Relaxed surfaces of ErMn2Ge2 (I4/mmm)

Miller indices refer to the conventional cell with roughly a = 3.9 Å, c = 10.7 Å. A slab's termination, or an adsorbate's site, needn't be the most stable one. Unless it was free, the lattice is the bulk crystal's, which may come from another functional.

A (103) slab (6 Er, 12 Ge and 12 Mn atoms), relaxed in RPBE:
30
Lattice="3.9544 0 0 0 16.124 0 0 0 21.9753" pbc="T T F"
Mn 1.977 1.706 7.815
Ge 0 7.312 7.804
Mn 0 9.768 7.815
Ge 1.977 15.374 7.804
Ge 0 2.919 8.515
Er 1.977 5.253 8.474
Ge 1.977 10.981 8.515
Er 0 13.315 8.474
Mn 0 0.337 8.924
Mn 1.977 8.399 8.924
Mn 0 7.001 10.315
Mn 1.977 15.063 10.316
Ge 0 4.546 10.619
Ge 1.977 12.608 10.619
Er 1.977 2.243 10.988
Er 0 10.305 10.988
Ge 1.977 8.002 11.356
Ge 0 16.064 11.356
Mn 1.977 5.547 11.66
Mn 0 13.609 11.66
Mn 0 4.149 13.051
Mn 1.977 12.211 13.051
Ge 0 1.567 13.46
Er 0 7.295 13.501
Ge 1.977 9.629 13.46
Er 1.977 15.357 13.501
Mn 1.977 2.78 14.16
Ge 1.977 5.237 14.171
Mn 0 10.842 14.16
Ge 0 13.299 14.171

A (103) slab with H added as an adsorbate (12 Er, 24 Ge, 1 H and 24 Mn atoms, net moment 0.3 μB), relaxed in RPBE with the first 32 atoms held:
61
Lattice="7.9088 0 0 0 16.124 0 0 0 21.9753" pbc="T T F"
Mn 1.977 1.706 6.565
Mn 5.932 1.706 6.565
Ge 0 7.312 6.554
Ge 3.954 7.312 6.554
Mn 0 9.768 6.565
Mn 3.954 9.768 6.565
Ge 1.977 15.374 6.554
Ge 5.932 15.374 6.554
Er 1.977 5.253 7.224
Er 5.932 5.253 7.224
Er 0 13.315 7.224
Er 3.954 13.315 7.224
Ge 0 2.919 7.265
Ge 3.954 2.919 7.265
Ge 1.977 10.981 7.265
Ge 5.932 10.981 7.265
Mn 0 0.337 7.674
Mn 3.954 0.337 7.674
Mn 1.977 8.399 7.674
Mn 5.932 8.399 7.674
Mn 0 7.001 9.066
Mn 3.954 7.001 9.066
Mn 1.977 15.063 9.066
Mn 5.932 15.063 9.066
Ge 0 4.546 9.369
Ge 3.954 4.546 9.369
Ge 1.977 12.608 9.369
Ge 5.932 12.608 9.369
Er 1.977 2.243 9.738
Er 5.932 2.243 9.738
Er 0 10.305 9.738
Er 3.954 10.305 9.738
Ge 1.977 7.974 10.082
Ge 5.932 8.021 10.118
Ge 0 16.063 10.102
Ge 3.954 16.063 10.102
Mn 1.977 5.534 10.411
Mn 5.932 5.555 10.409
Mn 3.957 13.605 10.406
Mn 7.906 13.605 10.406
Mn 3.955 4.158 11.802
Mn 7.908 4.158 11.802
Mn 5.932 12.223 11.817
Mn 1.977 12.258 11.836
Ge 1.977 9.52 12.111
Ge 0.004 1.581 12.206
Ge 3.95 1.581 12.206
Er 1.977 15.389 12.239
Er 5.932 15.41 12.241
Er 3.971 7.303 12.253
Er 7.892 7.303 12.253
Ge 5.932 9.69 12.284
Mn 1.977 2.794 12.908
Mn 5.932 2.785 12.907
Ge 1.977 5.249 12.922
Ge 5.932 5.238 12.927
Mn 0.099 10.889 12.909
Mn 3.855 10.889 12.909
Ge 3.99 13.37 12.911
Ge 7.873 13.37 12.911
H 1.977 11.537 13.357

A (103) slab with CO added as an adsorbate (1 C, 12 Er, 24 Ge, 24 Mn and 1 O atoms, net moment 2.3 μB), relaxed in RPBE with the first 32 atoms held:
62
Lattice="7.9088 0 0 0 16.124 0 0 0 21.9753" pbc="T T F"
Mn 1.977 1.706 6.565
Mn 5.932 1.706 6.565
Ge 0 7.312 6.554
Ge 3.954 7.312 6.554
Mn 0 9.768 6.565
Mn 3.954 9.768 6.565
Ge 1.977 15.374 6.554
Ge 5.932 15.374 6.554
Er 1.977 5.253 7.224
Er 5.932 5.253 7.224
Er 0 13.315 7.224
Er 3.954 13.315 7.224
Ge 0 2.919 7.265
Ge 3.954 2.919 7.265
Ge 1.977 10.981 7.265
Ge 5.932 10.981 7.265
Mn 0 0.337 7.674
Mn 3.954 0.337 7.674
Mn 1.977 8.399 7.674
Mn 5.932 8.399 7.674
Mn 0 7.001 9.066
Mn 3.954 7.001 9.066
Mn 1.977 15.063 9.066
Mn 5.932 15.063 9.066
Ge 0 4.546 9.369
Ge 3.954 4.546 9.369
Ge 1.977 12.608 9.369
Ge 5.932 12.608 9.369
Er 1.977 2.243 9.738
Er 5.932 2.243 9.738
Er 0 10.305 9.738
Er 3.954 10.305 9.738
Ge 1.966 7.996 10.114
Ge 5.943 7.996 10.114
Ge 0 16.065 10.107
Ge 3.954 16.072 10.107
Mn 1.976 5.543 10.403
Mn 5.933 5.543 10.403
Mn 0 13.608 10.429
Mn 3.954 13.621 10.398
Mn 3.954 4.144 11.798
Mn 0 4.154 11.799
Mn 1.979 12.183 11.795
Mn 5.93 12.183 11.796
Ge 2.001 9.675 12.147
Ge 5.908 9.675 12.147
Ge 0 1.56 12.22
Ge 3.954 1.553 12.22
Er 3.954 7.295 12.243
Er 1.967 15.329 12.243
Er 5.942 15.329 12.243
Er 0 7.378 12.43
Mn 1.978 2.779 12.911
Mn 5.931 2.779 12.911
Ge 1.976 5.237 12.908
Ge 5.933 5.237 12.908
Mn 0 10.736 12.876
Ge 0 13.178 12.941
Ge 3.954 13.3 12.898
Mn 3.954 10.851 12.96
C 0.001 9.449 14.086
O 0.001 8.423 14.734

A (103) slab with CO added as an adsorbate (1 C, 12 Er, 24 Ge, 24 Mn and 1 O atoms, net moment 4.9 μB), relaxed in RPBE with the first 32 atoms held:
62
Lattice="7.9088 0 0 0 16.124 0 0 0 21.9753" pbc="T T F"
Mn 1.977 1.706 6.565
Mn 5.932 1.706 6.565
Ge 0 7.312 6.554
Ge 3.954 7.312 6.554
Mn 0 9.768 6.565
Mn 3.954 9.768 6.565
Ge 1.977 15.374 6.554
Ge 5.932 15.374 6.554
Er 1.977 5.253 7.224
Er 5.932 5.253 7.224
Er 0 13.315 7.224
Er 3.954 13.315 7.224
Ge 0 2.919 7.265
Ge 3.954 2.919 7.265
Ge 1.977 10.981 7.265
Ge 5.932 10.981 7.265
Mn 0 0.337 7.674
Mn 3.954 0.337 7.674
Mn 1.977 8.399 7.674
Mn 5.932 8.399 7.674
Mn 0 7.001 9.066
Mn 3.954 7.001 9.066
Mn 1.977 15.063 9.066
Mn 5.932 15.063 9.066
Ge 0 4.546 9.369
Ge 3.954 4.546 9.369
Ge 1.977 12.608 9.369
Ge 5.932 12.608 9.369
Er 1.977 2.243 9.738
Er 5.932 2.243 9.738
Er 0 10.305 9.738
Er 3.954 10.305 9.738
Ge 1.977 7.968 10.109
Ge 5.932 8.022 10.1
Ge 3.956 16.082 10.116
Ge 7.907 16.082 10.116
Mn 5.932 5.578 10.387
Mn -0.001 13.619 10.403
Mn 3.955 13.619 10.403
Mn 1.977 5.495 10.452
Mn 0.063 4.133 11.822
Mn 3.891 4.134 11.822
Mn 1.977 12.218 11.795
Mn 5.932 12.219 11.801
Ge 0.034 1.56 12.225
Ge 3.921 1.56 12.225
Ge 1.977 9.64 12.19
Ge 5.932 9.645 12.213
Er 3.962 7.303 12.256
Er 7.901 7.303 12.256
Er 1.977 15.391 12.269
Er 5.932 15.371 12.253
Mn 1.977 2.93 12.725
Mn 5.932 2.771 12.885
Ge 5.931 5.222 12.878
Mn 0.006 10.846 12.919
Mn 3.948 10.845 12.919
Ge 0.004 13.305 12.912
Ge 3.95 13.305 12.912
Ge 1.977 5.345 13.027
C 1.977 2.511 14.515
O 1.977 2.293 15.663

A (103) slab (12 Er, 24 Ge and 24 Mn atoms), relaxed in RPBE with the first 32 atoms held:
60
Lattice="7.9088 0 0 0 16.124 0 0 0 21.9753" pbc="T T F"
Mn 1.977 1.706 6.565
Mn 5.932 1.706 6.565
Ge 0 7.312 6.554
Ge 3.954 7.312 6.554
Mn 0 9.768 6.565
Mn 3.954 9.768 6.565
Ge 1.977 15.374 6.554
Ge 5.932 15.374 6.554
Er 1.977 5.253 7.224
Er 5.932 5.253 7.224
Er 0 13.315 7.224
Er 3.954 13.315 7.224
Ge 0 2.919 7.265
Ge 3.954 2.919 7.265
Ge 1.977 10.981 7.265
Ge 5.932 10.981 7.265
Mn 0 0.337 7.674
Mn 3.954 0.337 7.674
Mn 1.977 8.399 7.674
Mn 5.932 8.399 7.674
Mn 0 7.001 9.066
Mn 3.954 7.001 9.066
Mn 1.977 15.063 9.066
Mn 5.932 15.063 9.066
Ge 0 4.546 9.369
Ge 3.954 4.546 9.369
Ge 1.977 12.608 9.369
Ge 5.932 12.608 9.369
Er 1.977 2.243 9.738
Er 5.932 2.243 9.738
Er 0 10.305 9.738
Er 3.954 10.305 9.738
Ge 1.977 8.004 10.104
Ge 5.932 8.005 10.104
Ge 0 16.067 10.105
Ge 3.955 16.067 10.105
Mn 1.977 5.546 10.413
Mn 5.932 5.548 10.41
Mn 0 13.61 10.41
Mn 3.954 13.61 10.41
Mn 0.002 4.152 11.802
Mn 3.952 4.152 11.802
Mn 1.977 12.214 11.802
Mn 5.932 12.213 11.802
Ge 0 1.569 12.21
Ge 3.954 1.569 12.21
Ge 1.977 9.632 12.208
Ge 5.932 9.631 12.21
Er 0 7.299 12.252
Er 3.955 7.299 12.252
Er 1.977 15.361 12.251
Er 5.932 15.36 12.251
Mn 1.977 2.785 12.904
Mn 5.932 2.782 12.909
Ge 1.977 5.241 12.927
Ge 5.932 5.237 12.92
Mn 0 10.844 12.909
Mn 3.954 10.844 12.909
Ge 0 13.3 12.922
Ge 3.954 13.3 12.922
